Relaxed point defects in Sr6Si2O (P21/c)

Each is one defect in a periodic cell, named by the atoms that it adds and removes. Nearby atoms may have rearranged, and its site needn't be the most stable one. Unless it was free, the lattice is the bulk crystal's, which may come from another functional.

One interstitial H atom (HO6Si12Sr36, charge +1), loosely relaxed in r2SCAN:
55
Lattice="7.2016 7.6321 -0.006 7.2377 0 10.3117 7.1655 -7.6321 -10.3237" pbc="T T T"
H 10.773 -3.813 -10.314
Si 7.376 -4.338 -7.802
Si 10.631 -0.572 -7.777
Sr 13.724 0.184 -7.822
Sr 11.373 -3.658 -7.618
Sr 8.664 -2.393 -5.659
Sr 9.474 1.544 -5.696
Sr 9.426 -6.078 -5.643
O 10.786 3.819 -5.152
O 10.79 -3.829 -5.141
Sr 12.145 -1.576 -4.685
Sr 12.904 -5.243 -4.646
Sr 12.893 2.4 -4.633
Sr 10.1 3.598 -2.659
Sr 10.11 -4.022 -2.648
Si 7.048 -3.28 -2.578
Si 14.33 -3.309 -2.563
Si 10.947 0.506 -2.598
Sr 7.864 -0.19 -2.488
Sr 15.052 -0.191 -2.519
Si 18.141 0.479 -2.548
Sr 13.046 -5.374 -0.499
Sr 5.095 -1.419 -0.485
Sr 12.283 -1.413 -0.498
Sr 19.532 -1.407 -0.451
Sr 5.863 2.205 -0.465
Sr 13.043 2.251 -0.504
O 0.007 0.005 0.005
O 7.21 0.02 0.008
O 14.404 -0.016 -0.004
Sr 8.565 -2.249 0.502
Sr 15.762 -2.197 0.466
Sr 2.083 1.419 0.454
Sr 9.33 1.424 0.488
Sr 16.52 1.421 0.49
Sr 8.556 5.378 0.502
Si 3.47 -0.472 2.549
Sr 6.56 0.197 2.519
Sr 13.746 0.199 2.492
Si 10.659 -0.505 2.598
Si 7.281 3.315 2.567
Si 14.559 3.287 2.573
Sr 11.506 -3.606 2.671
Sr 11.5 4.025 2.657
Sr 8.717 -2.402 4.631
Sr 9.464 1.587 4.687
Sr 8.713 5.243 4.655
O 10.828 3.834 5.152
Sr 12.185 6.091 5.646
Sr 12.138 -1.532 5.689
Sr 12.95 2.392 5.651
Sr 10.239 3.672 7.622
Sr 7.888 -0.175 7.813
Si 10.986 0.581 7.78
Si 14.233 4.345 7.797

One interstitial H atom (HO6Si12Sr36, charge -1), loosely relaxed in r2SCAN:
55
Lattice="7.2016 7.6321 -0.006 7.2377 0 10.3117 7.1655 -7.6321 -10.3237" pbc="T T T"
H 13.266 -1.995 -8.926
Sr 13.549 0.18 -7.919
Si 7.24 -4.319 -7.759
Sr 11.745 -3.387 -7.746
Si 10.442 -0.419 -7.706
Sr 9.454 -6.018 -5.75
Sr 8.702 -2.393 -5.738
Sr 9.367 1.59 -5.585
O 10.818 -3.77 -5.209
O 10.764 3.811 -5.138
Sr 12.927 -5.221 -4.71
Sr 12.866 2.392 -4.675
Sr 12.094 -1.554 -4.61
Sr 10.105 -3.997 -2.708
Si 18.069 0.563 -2.682
Si 7.019 -3.322 -2.558
Si 14.266 -3.25 -2.602
Sr 10.112 3.637 -2.614
Sr 7.812 -0.234 -2.492
Sr 15.014 -0.151 -2.507
Si 10.902 0.518 -2.54
Sr 13.062 -5.335 -0.567
Sr 19.454 -1.333 -0.612
Sr 12.284 -1.431 -0.46
Sr 5.836 2.22 -0.482
Sr 13.023 2.23 -0.493
Sr 5.016 -1.434 -0.426
O 14.407 -7.461 -0.122
O 7.179 -0.036 0.007
O 14.382 0.014 -0.007
Sr 8.523 -2.262 0.484
Sr 15.765 -2.234 0.505
Sr 9.291 1.39 0.541
Sr 2.096 1.452 0.536
Sr 16.482 1.458 0.451
Sr 8.313 5.351 0.647
Sr 6.555 0.122 2.517
Sr 13.777 0.194 2.516
Sr 11.418 -3.669 2.645
Si 3.448 -0.553 2.574
Si 10.691 -0.571 2.577
Si 14.502 3.318 2.582
Sr 11.368 3.961 2.669
Si 7.538 3.062 2.754
Sr 8.705 -2.409 4.672
Sr 9.512 1.492 4.7
Sr 8.706 5.24 4.692
O 10.829 3.823 5.194
Sr 12.193 -1.593 5.628
Sr 12.176 6.076 5.616
Sr 12.921 2.402 5.659
Si 11.04 0.52 7.73
Sr 10.182 3.632 7.664
Si 14.269 4.336 7.746
Sr 7.967 -0.213 7.838

One interstitial P atom (O6PSi12Sr36, charge -1), relaxed in r2SCAN:
55
Lattice="7.2016 7.6321 -0.006 7.2377 0 10.3117 7.1655 -7.6321 -10.3237" pbc="T T T"
Sr 13.695 0.219 -7.835
Si 7.213 -4.344 -7.654
Si 10.629 -0.412 -7.659
Sr 11.587 -3.539 -7.603
Sr 8.699 -2.397 -5.674
Sr 9.437 -6.048 -5.646
Sr 9.375 1.607 -5.58
O 10.783 3.811 -5.167
O 10.796 -3.795 -5.146
Sr 12.886 2.365 -4.696
Sr 12.902 -5.254 -4.647
Sr 12.111 -1.526 -4.623
Sr 10.161 -3.996 -2.659
Sr 10.205 3.688 -2.66
Si 7.061 -3.324 -2.598
Si 14.142 -3.253 -2.591
Si 18.126 0.539 -2.643
Sr 7.852 -0.242 -2.513
Sr 15.051 -0.199 -2.491
Si 10.92 0.542 -2.55
Sr 19.469 -1.39 -0.574
Sr 5.93 2.256 -0.601
Sr 13.066 -5.388 -0.517
Sr 5.094 -1.425 -0.512
Sr 12.269 -1.415 -0.48
Sr 13.066 2.245 -0.517
O 7.214 -0.036 -0.02
O 14.388 0.028 0.003
P 3.601 3.813 -0.003
O 7.2 7.627 -0.006
Sr 8.539 -2.254 0.494
Sr 9.332 1.408 0.458
Sr 16.506 1.418 0.491
Sr 8.54 5.378 0.496
Sr 15.675 -2.265 0.581
Sr 2.134 1.384 0.553
Si 10.681 -0.549 2.529
Sr 6.55 0.194 2.474
Sr 13.75 0.235 2.497
Sr 11.395 -3.695 2.643
Si 3.476 -0.546 2.621
Si 7.461 3.247 2.571
Si 14.539 3.316 2.577
Sr 11.439 3.99 2.642
Sr 9.49 1.52 4.603
Sr 8.705 5.245 4.626
Sr 8.719 -2.375 4.675
O 10.809 3.786 5.128
Sr 12.225 -1.614 5.558
Sr 12.166 6.042 5.622
Sr 12.907 2.387 5.651
Si 10.974 0.406 7.638
Sr 10.017 3.533 7.585
Si 14.387 4.338 7.632
Sr 7.907 -0.223 7.817

One interstitial N atom (NO6Si12Sr36, charge -1), relaxed in r2SCAN:
55
Lattice="7.2016 7.6321 -0.006 7.2377 0 10.3117 7.1655 -7.6321 -10.3237" pbc="T T T"
Sr 13.767 0.196 -7.872
Sr 11.36 -3.656 -7.819
Si 7.294 -4.318 -7.724
Si 10.65 -0.486 -7.714
Sr 9.43 -6.066 -5.651
Sr 8.688 -2.388 -5.654
Sr 9.415 1.567 -5.629
O 10.747 -3.836 -5.132
Sr 12.87 -5.231 -4.711
Sr 12.123 -1.594 -4.736
Sr 12.891 2.38 -4.684
Sr 10.129 -4.034 -2.651
Sr 10.168 3.645 -2.662
Si 7.043 -3.284 -2.591
Si 14.269 -3.346 -2.591
Si 18.115 0.445 -2.57
Si 10.94 0.492 -2.589
Sr 15.029 -0.225 -2.506
Sr 7.816 -0.144 -2.484
Sr 13.022 -5.468 -0.512
Sr 12.336 -1.464 -0.493
Sr 5.097 -1.395 -0.489
Sr 13.042 2.25 -0.514
Sr 5.695 2.376 -0.462
Sr 19.405 -1.611 -0.45
O 7.214 -0.037 0.014
O 14.383 0.033 -0.038
N 3.597 3.812 -0.004
Sr 15.907 -2.377 0.444
Sr 2.203 1.606 0.431
Sr 8.555 -2.25 0.495
Sr 16.505 1.382 0.47
Sr 9.268 1.451 0.472
Sr 8.575 5.465 0.493
Sr 13.79 0.134 2.462
Sr 6.577 0.213 2.484
Sr 11.438 -3.653 2.639
Si 3.489 -0.454 2.551
Si 10.665 -0.502 2.572
Si 7.338 3.336 2.573
Si 14.563 3.276 2.571
Sr 11.478 4.026 2.626
Sr 8.708 -2.383 4.666
Sr 9.482 1.584 4.72
Sr 8.728 5.229 4.696
O 10.851 3.831 5.105
O 18.019 3.814 5.141
Sr 12.187 -1.576 5.612
Sr 12.908 2.385 5.635
Sr 12.174 6.056 5.634
Si 10.954 0.477 7.698
Si 14.312 4.308 7.703
Sr 7.837 -0.208 7.85
Sr 10.248 3.65 7.797
O 14.428 7.625 10.302

One interstitial C atom (CO6Si12Sr36, charge +2), loosely relaxed in r2SCAN:
55
Lattice="7.2016 7.6321 -0.006 7.2377 0 10.3117 7.1655 -7.6321 -10.3237" pbc="T T T"
Sr 13.768 0.115 -7.862
Si 7.322 -4.473 -7.753
Sr 11.495 -3.758 -7.651
Si 10.78 -0.645 -7.744
Sr 8.645 -2.425 -5.785
Sr 9.432 -6.056 -5.66
O 10.811 -3.833 -5.178
Sr 12.141 -1.634 -4.658
Sr 12.885 2.42 -4.722
Sr 12.894 -5.245 -4.605
Sr 10.082 -4.008 -2.694
Si 7.001 -3.215 -2.659
Si 10.909 0.51 -2.692
Sr 10.093 3.567 -2.735
Si 14.243 -3.29 -2.565
Si 18.139 0.526 -2.602
Sr 7.857 -0.188 -2.481
Sr 15.077 -0.207 -2.503
Sr 12.246 -1.362 -0.571
Sr 19.526 -1.401 -0.567
Sr 13.059 2.28 -0.596
Sr 13.03 -5.395 -0.491
Sr 5.075 -1.383 -0.53
Sr 5.905 2.245 -0.539
O 14.295 0.06 -0.124
O 7.217 0 -0.025
Sr 8.56 5.372 0.446
Sr 8.513 -2.284 0.515
Sr 2.096 1.414 0.469
Sr 9.333 1.398 0.483
Sr 15.644 -2.175 0.627
Sr 16.466 1.317 0.624
Sr 13.695 0.234 2.421
Sr 6.553 0.175 2.485
Si 7.401 3.272 2.54
Si 3.45 -0.513 2.563
Si 10.609 -0.54 2.574
Si 14.522 3.302 2.578
Sr 11.447 4.001 2.63
Sr 11.506 -3.568 2.655
C 16.189 -0.452 2.674
Sr 16.659 1.521 4.457
Sr 8.699 -2.422 4.62
Sr 9.488 1.578 4.645
Sr 8.712 5.223 4.623
O 10.838 -3.76 5.133
O 10.81 3.856 5.154
Sr 12.084 -1.566 5.647
Sr 12.154 6.108 5.617
Sr 12.898 2.487 5.666
Sr 10.156 3.716 7.649
Si 11.006 0.613 7.713
Si 14.277 4.397 7.727
Sr 7.922 -0.158 7.816
O 7.261 -0.005 10.284

One interstitial C atom (CO6Si12Sr36, atomic moments summing to 0.4 μB), loosely relaxed in r2SCAN:
55
Lattice="7.2016 7.6321 -0.006 7.2377 0 10.3117 7.1655 -7.6321 -10.3237" pbc="T T T"
Sr 13.635 0.198 -7.859
Si 7.232 -4.309 -7.824
Si 10.566 -0.588 -7.824
Sr 11.584 -3.847 -7.661
Sr 9.568 -6.086 -5.87
Sr 8.706 -2.422 -5.786
Sr 9.46 1.536 -5.707
O 10.787 -3.764 -5.139
Sr 12.897 -5.239 -4.696
Sr 12.094 -1.572 -4.689
Sr 12.933 2.434 -4.709
Sr 10.054 -4.051 -2.716
Sr 10.161 3.65 -2.733
Si 14.301 -3.259 -2.617
Sr 15.048 -0.161 -2.583
Si 18.136 0.503 -2.63
Si 10.963 0.574 -2.594
Si 6.967 -3.265 -2.533
Sr 7.859 -0.177 -2.523
Sr 13.085 -5.342 -0.537
Sr 12.275 -1.428 -0.534
Sr 19.483 -1.366 -0.535
Sr 5.098 -1.312 -0.471
Sr 13.08 2.203 -0.51
Sr 5.888 2.198 -0.379
O 14.4 0.012 -0.052
O 7.232 0.022 -0.033
O 21.517 -0.004 -0.021
Sr 15.718 -2.191 0.439
Sr 16.53 1.424 0.439
Sr 8.5 -2.247 0.497
Sr 9.316 1.391 0.487
Sr 8.48 5.439 0.479
Sr 2.182 1.438 0.608
C 4.057 1.216 2.417
Si 3.51 -0.594 2.487
Sr 13.769 0.179 2.485
Sr 6.5 0.257 2.538
Si 7.58 3.287 2.53
Sr 11.424 -3.593 2.614
Si 10.692 -0.507 2.552
Si 14.554 3.26 2.563
Sr 11.447 4.028 2.684
Sr 8.696 -2.384 4.623
Sr 9.494 1.577 4.633
Sr 8.727 5.269 4.642
O 10.812 -3.794 5.131
O 10.872 3.818 5.188
Sr 12.18 -1.534 5.634
Sr 12.184 6.074 5.617
Sr 12.973 2.406 5.672
Sr 10.199 3.643 7.6
Si 11.016 0.574 7.74
Sr 7.927 -0.153 7.839
Si 14.3 4.354 7.785

One interstitial C atom (CO6Si12Sr36, charge -2), loosely relaxed in r2SCAN:
55
Lattice="7.2016 7.6321 -0.006 7.2377 0 10.3117 7.1655 -7.6321 -10.3237" pbc="T T T"
Sr 13.751 0.216 -7.875
Sr 11.457 -3.614 -7.801
Si 7.235 -4.324 -7.651
Si 10.652 -0.416 -7.665
Sr 8.708 -2.386 -5.661
Sr 9.435 -6.054 -5.646
Sr 9.382 1.597 -5.58
O 10.749 -3.815 -5.121
Sr 12.871 -5.232 -4.709
Sr 12.112 -1.568 -4.712
Sr 12.886 2.365 -4.699
Sr 10.202 3.681 -2.66
Sr 10.152 -4.015 -2.645
Si 7.047 -3.297 -2.591
Si 14.179 -3.309 -2.603
Si 10.925 0.507 -2.566
Si 18.114 0.496 -2.62
Sr 7.809 -0.162 -2.484
Sr 15.045 -0.227 -2.495
Sr 13.032 -5.469 -0.522
Sr 19.367 -1.572 -0.506
Sr 12.324 -1.453 -0.48
Sr 5.093 -1.397 -0.49
Sr 13.047 2.254 -0.513
Sr 5.744 2.392 -0.524
O 7.224 -0.074 0.018
O 14.373 0.07 -0.043
C 3.598 3.812 -0.003
Sr 15.858 -2.394 0.503
Sr 8.551 -2.254 0.496
Sr 9.278 1.438 0.461
Sr 16.508 1.383 0.47
Sr 2.238 1.566 0.485
Sr 8.567 5.466 0.503
Si 10.681 -0.517 2.55
Sr 6.562 0.215 2.473
Sr 13.797 0.153 2.461
Sr 11.404 -3.689 2.636
Si 3.49 -0.504 2.602
Si 7.429 3.301 2.584
Si 14.56 3.289 2.571
Sr 11.454 4.007 2.621
Sr 8.713 -2.368 4.681
Sr 9.489 1.558 4.694
Sr 8.726 5.23 4.693
O 10.848 3.808 5.094
O 18.019 3.813 5.14
Sr 12.219 -1.607 5.565
Sr 12.888 2.384 5.644
Sr 12.167 6.043 5.629
Si 10.952 0.409 7.648
Si 14.371 4.314 7.631
Sr 10.154 3.609 7.78
Sr 7.856 -0.229 7.852
O 14.431 7.625 10.302

One interstitial C atom (CO6Si12Sr36, charge -1, atomic moments summing to 0.2 μB), loosely relaxed in r2SCAN:
55
Lattice="7.2016 7.6321 -0.006 7.2377 0 10.3117 7.1655 -7.6321 -10.3237" pbc="T T T"
Sr 13.641 0.225 -7.869
Si 7.213 -4.293 -7.789
Si 10.581 -0.52 -7.77
Sr 11.579 -3.84 -7.724
Sr 9.555 -6.068 -5.865
Sr 8.714 -2.406 -5.775
Sr 9.43 1.563 -5.678
O 10.778 -3.75 -5.149
Sr 12.882 -5.234 -4.73
Sr 12.087 -1.557 -4.705
Sr 12.926 2.423 -4.722
Sr 10.073 -4.026 -2.716
Si 18.133 0.524 -2.654
Sr 10.203 3.673 -2.717
Si 14.245 -3.262 -2.64
Sr 15.052 -0.178 -2.578
Si 10.962 0.582 -2.568
Si 6.969 -3.269 -2.528
Sr 7.854 -0.17 -2.518
Sr 13.09 -5.374 -0.555
Sr 12.31 -1.442 -0.534
Sr 19.448 -1.392 -0.546
Sr 5.098 -1.315 -0.459
Sr 13.085 2.207 -0.502
Sr 5.853 2.266 -0.41
O 14.417 0.017 -0.056
O 7.217 0.025 -0.037
O 21.52 -0.011 -0.025
Sr 16.537 1.421 0.446
Sr 8.495 -2.241 0.494
Sr 15.772 -2.232 0.463
Sr 9.297 1.392 0.478
Sr 8.485 5.45 0.486
Sr 2.233 1.493 0.618
Si 3.504 -0.616 2.519
Si 10.698 -0.515 2.538
Sr 13.792 0.166 2.475
Sr 6.497 0.254 2.524
C 4.065 1.198 2.456
Si 7.6 3.28 2.537
Sr 11.404 -3.634 2.616
Si 14.547 3.266 2.554
Sr 11.436 4.017 2.673
Sr 8.697 -2.374 4.627
Sr 9.497 1.573 4.656
Sr 8.714 5.259 4.666
O 10.811 -3.797 5.133
O 10.865 3.816 5.186
Sr 12.209 -1.559 5.596
Sr 12.189 6.069 5.629
Sr 12.943 2.404 5.677
Sr 10.16 3.609 7.641
Si 11.007 0.507 7.708
Si 14.368 4.338 7.737
Sr 7.912 -0.172 7.84

One interstitial Mg atom (MgO6Si12Sr36, charge +2), loosely relaxed in r2SCAN:
55
Lattice="7.2016 7.6321 -0.006 7.2377 0 10.3117 7.1655 -7.6321 -10.3237" pbc="T T T"
O 14.361 -0.016 -10.262
Si 10.337 -0.84 -7.938
Sr 13.536 0.128 -7.801
Si 7.119 -4.477 -7.543
Sr 11.746 -3.711 -7.465
Sr 9.49 -6.104 -5.67
Sr 9.434 1.474 -5.705
Sr 8.644 -2.497 -5.51
O 10.854 -3.88 -5.106
Sr 12.772 2.588 -4.706
Sr 12.044 -1.607 -4.609
Sr 12.947 -5.317 -4.526
Sr 14.613 0.471 -2.77
Si 14.217 -3.072 -2.699
Sr 10.232 -4.059 -2.615
Si 17.933 0.435 -2.552
Si 10.949 0.577 -2.627
Sr 10.062 3.628 -2.627
Si 7.135 -3.408 -2.522
Sr 7.881 -0.237 -2.488
Sr 16.05 -1.415 -0.749
Sr 19.56 -1.395 -0.468
Sr 12.325 -1.339 -0.518
Sr 13.316 -5.183 -0.426
Sr 5.12 -1.492 -0.437
Sr 5.868 2.137 -0.417
Sr 12.981 2.326 -0.316
O 14.336 0.22 -0.195
O 7.228 -0.045 0.032
Sr 8.577 -2.214 0.517
Sr 9.331 1.412 0.507
Sr 16.532 1.621 0.479
Sr 2.171 1.178 0.572
Sr 8.577 5.287 0.62
Mg 16.211 -3.261 1.52
Sr 13.963 0.012 2.414
Si 10.786 -0.425 2.596
Sr 6.587 0.123 2.574
Si 14.614 3.269 2.595
Sr 11.387 -3.458 2.658
Si 3.541 -0.6 2.679
Si 7.505 3.198 2.662
Sr 11.461 3.922 2.765
Sr 8.674 -2.43 4.701
Sr 9.477 1.536 4.699
Sr 8.706 5.268 4.779
O 10.775 -3.714 5.184
O 10.825 3.742 5.255
Sr 12.129 -1.496 5.664
Sr 12.974 2.339 5.665
Sr 12.134 6.009 5.742
Sr 10.173 3.495 7.687
Si 11 0.479 7.841
Sr 7.963 -0.316 7.89
Si 14.203 4.286 7.857

One interstitial Mg atom (MgO6Si12Sr36), relaxed in r2SCAN:
55
Lattice="7.2016 7.6321 -0.006 7.2377 0 10.3117 7.1655 -7.6321 -10.3237" pbc="T T T"
Sr 13.584 0.489 -7.977
Mg 13.461 -2.682 -7.9
Si 7.391 -4.199 -7.78
Sr 10.68 -3.908 -7.68
Si 10.498 -0.616 -7.75
Sr 9.436 1.539 -5.689
Sr 9.353 -6.191 -5.561
Sr 8.585 -2.329 -5.553
O 10.664 -3.902 -5.185
O 10.792 3.801 -5.172
Sr 12.885 -5.248 -4.862
Sr 12.082 -1.552 -4.825
Sr 12.852 2.421 -4.63
Si 14.245 -3.273 -2.752
Sr 10.133 -4.034 -2.73
Sr 10.115 3.591 -2.666
Si 7.044 -3.27 -2.595
Si 10.937 0.494 -2.628
Si 18.029 0.46 -2.637
Sr 14.941 -0.202 -2.536
Sr 7.832 -0.141 -2.493
Sr 13.063 -5.335 -0.743
Sr 5.126 -1.429 -0.496
Sr 12.258 -1.424 -0.534
Sr 19.522 -1.354 -0.506
Sr 13.062 2.26 -0.502
Sr 5.902 2.279 -0.369
O 14.383 -7.422 -0.218
O 7.238 -0.054 -0.022
O 14.362 -0.013 -0.049
Sr 2.099 1.366 0.319
Sr 8.574 -2.299 0.444
Sr 15.727 -2.163 0.362
Sr 16.535 1.399 0.449
Sr 8.625 5.432 0.393
Sr 9.377 1.332 0.484
Sr 6.652 -0.006 2.494
Sr 13.768 0.152 2.485
Si 14.537 3.275 2.526
Sr 11.513 -3.616 2.628
Si 10.707 -0.603 2.556
Si 3.5 -0.43 2.555
Sr 11.436 3.999 2.635
Si 7.695 2.863 2.653
Sr 8.727 -2.472 4.62
Sr 8.746 5.241 4.618
Sr 9.571 1.465 4.703
O 10.881 3.834 5.155
Sr 12.173 6.072 5.623
Sr 12.129 -1.547 5.659
Sr 12.961 2.403 5.673
Sr 10.217 3.677 7.617
Sr 7.886 -0.19 7.703
Si 10.994 0.539 7.765
Si 14.302 4.339 7.76

One interstitial Mg atom (MgO6Si12Sr36, charge -2, atomic moments summing to 0.5 μB), loosely relaxed in r2SCAN:
55
Lattice="7.2016 7.6321 -0.006 7.2377 0 10.3117 7.1655 -7.6321 -10.3237" pbc="T T T"
Sr 13.567 0.288 -7.91
Si 7.313 -4.268 -7.772
Sr 10.595 -3.643 -7.667
Si 10.332 -0.472 -7.71
Sr 9.363 -6.142 -5.602
Sr 9.367 1.589 -5.619
Sr 8.488 -2.34 -5.516
O 10.519 -3.849 -5.127
O 10.769 3.829 -5.14
Sr 12.855 -5.101 -4.892
Sr 12.054 -1.557 -4.867
Sr 12.836 2.418 -4.64
Sr 10.093 -4.019 -2.684
Si 14.207 -3.272 -2.673
Si 7.004 -3.226 -2.595
Sr 14.971 -0.204 -2.573
Si 10.934 0.516 -2.63
Si 18.073 0.493 -2.633
Sr 10.145 3.653 -2.639
Sr 7.804 -0.136 -2.464
Sr 13.058 -5.346 -0.639
Sr 12.256 -1.444 -0.549
Sr 13.11 2.291 -0.531
Sr 19.502 -1.416 -0.447
Sr 5.123 -1.338 -0.435
Sr 6.013 2.421 -0.338
O 14.391 -7.449 -0.138
O 14.345 0.005 -0.078
O 7.269 -0.005 0.006
Sr 15.633 -2.167 0.358
Sr 9.555 1.227 0.378
Sr 2.132 1.412 0.398
Sr 16.5 1.418 0.448
Sr 8.644 5.455 0.437
Sr 8.528 -2.279 0.526
Si 8.38 2.986 2.414
Sr 13.8 0.154 2.489
Sr 6.691 0.363 2.487
Mg 6.388 4.501 2.523
Sr 11.448 -3.701 2.637
Si 10.745 -0.674 2.572
Si 3.552 -0.418 2.579
Si 14.563 3.256 2.558
Sr 11.444 4.014 2.633
Sr 8.706 -2.421 4.609
Sr 8.744 5.24 4.61
Sr 9.627 1.481 4.689
O 10.936 3.891 5.208
Sr 12.197 6.13 5.572
Sr 12.103 -1.531 5.652
Sr 12.953 2.454 5.702
Sr 10.193 3.71 7.634
Sr 7.868 -0.117 7.741
Si 14.324 4.418 7.703
Si 10.989 0.581 7.768

One interstitial Mg atom (MgO6Si12Sr36, charge -4), relaxed in r2SCAN:
55
Lattice="7.2016 7.6321 -0.006 7.2377 0 10.3117 7.1655 -7.6321 -10.3237" pbc="T T T"
Sr 13.565 0.198 -7.899
Si 7.306 -4.33 -7.764
Sr 10.638 -3.672 -7.685
Si 10.317 -0.496 -7.685
Sr 9.355 -6.164 -5.614
Sr 9.344 1.564 -5.593
Sr 8.483 -2.387 -5.542
O 10.452 -3.864 -5.101
O 10.755 3.795 -5.146
Sr 12.813 -5.107 -4.825
Sr 12.057 -1.592 -4.841
Sr 12.849 2.38 -4.65
Sr 10.02 -4.051 -2.678
Si 18.077 0.484 -2.655
Si 14.178 -3.313 -2.608
Si 6.938 -3.212 -2.594
Sr 15.022 -0.276 -2.568
Si 10.934 0.514 -2.646
Sr 10.137 3.653 -2.639
Sr 7.813 -0.178 -2.481
Sr 13.046 -5.381 -0.596
Sr 12.246 -1.48 -0.553
Sr 13.131 2.261 -0.58
Sr 19.492 -1.423 -0.486
Sr 5.086 -1.289 -0.469
Sr 6.09 2.466 -0.395
O 14.397 -7.466 -0.174
O 14.351 -0.029 -0.071
O 7.247 -0.006 -0.015
Sr 15.609 -2.221 0.391
Sr 9.582 1.138 0.369
Sr 2.137 1.41 0.384
Sr 8.653 5.457 0.399
Sr 16.502 1.385 0.452
Sr 8.476 -2.288 0.58
Si 8.497 2.979 2.299
Sr 13.792 0.121 2.476
Sr 6.591 0.498 2.451
Mg 6.406 4.399 2.528
Sr 11.442 -3.77 2.644
Si 10.769 -0.745 2.575
Si 3.507 -0.464 2.557
Si 14.577 3.192 2.574
Sr 11.471 4.008 2.582
Sr 8.702 -2.421 4.597
Sr 9.628 1.459 4.621
Sr 8.733 5.209 4.555
O 10.93 3.864 5.175
Sr 12.168 6.122 5.535
Sr 12.102 -1.559 5.637
Sr 12.937 2.433 5.686
Sr 10.173 3.712 7.606
Si 14.326 4.444 7.619
Sr 7.829 -0.097 7.713
Si 10.944 0.582 7.714

One interstitial Mg atom (MgO6Si12Sr36, charge -3, atomic moments summing to 0.2 μB), loosely relaxed in r2SCAN:
55
Lattice="7.2016 7.6321 -0.006 7.2377 0 10.3117 7.1655 -7.6321 -10.3237" pbc="T T T"
Sr 13.585 0.27 -7.903
Si 7.319 -4.297 -7.752
Sr 10.583 -3.649 -7.665
Si 10.326 -0.483 -7.692
Sr 9.378 -6.154 -5.606
Sr 9.361 1.58 -5.609
Sr 8.485 -2.341 -5.519
O 10.5 -3.838 -5.113
O 10.764 3.825 -5.143
Sr 12.831 -5.088 -4.869
Sr 12.063 -1.557 -4.875
Sr 12.841 2.417 -4.644
Sr 10.071 -4.013 -2.675
Si 14.188 -3.276 -2.65
Si 6.98 -3.212 -2.581
Sr 15.009 -0.229 -2.566
Si 10.922 0.517 -2.644
Si 18.09 0.502 -2.65
Sr 10.136 3.662 -2.646
Sr 7.807 -0.148 -2.469
Sr 13.061 -5.349 -0.619
Sr 12.246 -1.446 -0.553
Sr 13.122 2.292 -0.535
Sr 19.491 -1.412 -0.442
Sr 5.112 -1.317 -0.433
Sr 6.025 2.438 -0.352
O 14.404 -7.447 -0.138
O 14.344 0.008 -0.08
O 7.258 0.014 -0.003
Sr 15.602 -2.178 0.387
Sr 9.565 1.22 0.381
Sr 2.154 1.421 0.402
Sr 16.511 1.405 0.457
Sr 8.649 5.473 0.465
Sr 8.504 -2.264 0.564
Si 8.449 2.996 2.388
Sr 13.802 0.151 2.486
Sr 6.637 0.448 2.47
Mg 6.39 4.433 2.523
Sr 11.449 -3.723 2.628
Si 10.759 -0.689 2.565
Si 3.531 -0.452 2.573
Si 14.592 3.23 2.572
Sr 11.478 4.007 2.63
Sr 8.713 -2.405 4.593
Sr 8.749 5.243 4.57
Sr 9.635 1.477 4.665
O 10.942 3.894 5.208
Sr 12.201 6.134 5.564
Sr 12.1 -1.538 5.651
Sr 12.948 2.457 5.698
Sr 10.179 3.733 7.627
Sr 7.863 -0.112 7.746
Si 10.982 0.591 7.75
Si 14.314 4.437 7.687

One interstitial Mg atom (MgO6Si12Sr36, charge -1, atomic moments summing to 0.3 μB), loosely relaxed in r2SCAN:
55
Lattice="7.2016 7.6321 -0.006 7.2377 0 10.3117 7.1655 -7.6321 -10.3237" pbc="T T T"
Sr 13.742 0.254 -7.875
Si 7.207 -4.255 -7.759
Si 10.629 -0.324 -7.742
Sr 11.573 -3.326 -7.636
Sr 9.377 -6.002 -5.695
Sr 8.665 -2.338 -5.685
Sr 9.388 1.605 -5.607
O 10.77 3.825 -5.15
O 10.788 -3.572 -5.115
Sr 12.88 -5.197 -4.754
Sr 12.866 2.408 -4.729
Sr 12.104 -1.482 -4.606
Sr 10.158 -3.97 -2.731
Si 7.06 -3.299 -2.661
Si 18.147 0.58 -2.688
Si 14.277 -3.273 -2.595
Si 10.919 0.558 -2.559
Sr 10.216 3.7 -2.622
Sr 7.789 -0.194 -2.528
Sr 15.1 -0.2 -2.544
Sr 19.47 -1.332 -0.622
Sr 13.095 2.275 -0.586
Sr 13.031 -5.33 -0.543
Sr 12.33 -1.415 -0.493
Sr 5.899 2.277 -0.432
Sr 5.031 -1.312 -0.316
O 14.33 -7.563 -0.076
O 7.355 -0.122 -0.07
O 14.417 0.017 -0.029
Sr 8.589 -2.342 0.268
Sr 9.399 1.39 0.362
Sr 16.51 1.446 0.423
Sr 2.095 1.462 0.449
Sr 15.759 -2.226 0.5
Sr 8.433 5.278 0.491
Sr 7.194 -0.155 2.476
Sr 13.749 0.264 2.474
Mg 4.52 1.177 2.511
Si 14.579 3.393 2.519
Sr 11.34 -3.638 2.62
Si 10.642 -0.509 2.566
Si 7.404 3.041 2.555
Sr 11.381 3.83 2.617
Si 10.264 6.695 2.552
Sr 8.598 5.099 4.629
Sr 9.512 1.541 4.745
Sr 8.706 -2.47 4.78
O 10.81 3.753 5.175
Sr 12.056 6.148 5.431
Sr 12.193 -1.558 5.598
Sr 12.918 2.446 5.679
Si 10.998 0.518 7.721
Sr 10.207 3.679 7.655
Si 14.338 4.352 7.714
Sr 7.877 -0.173 7.797
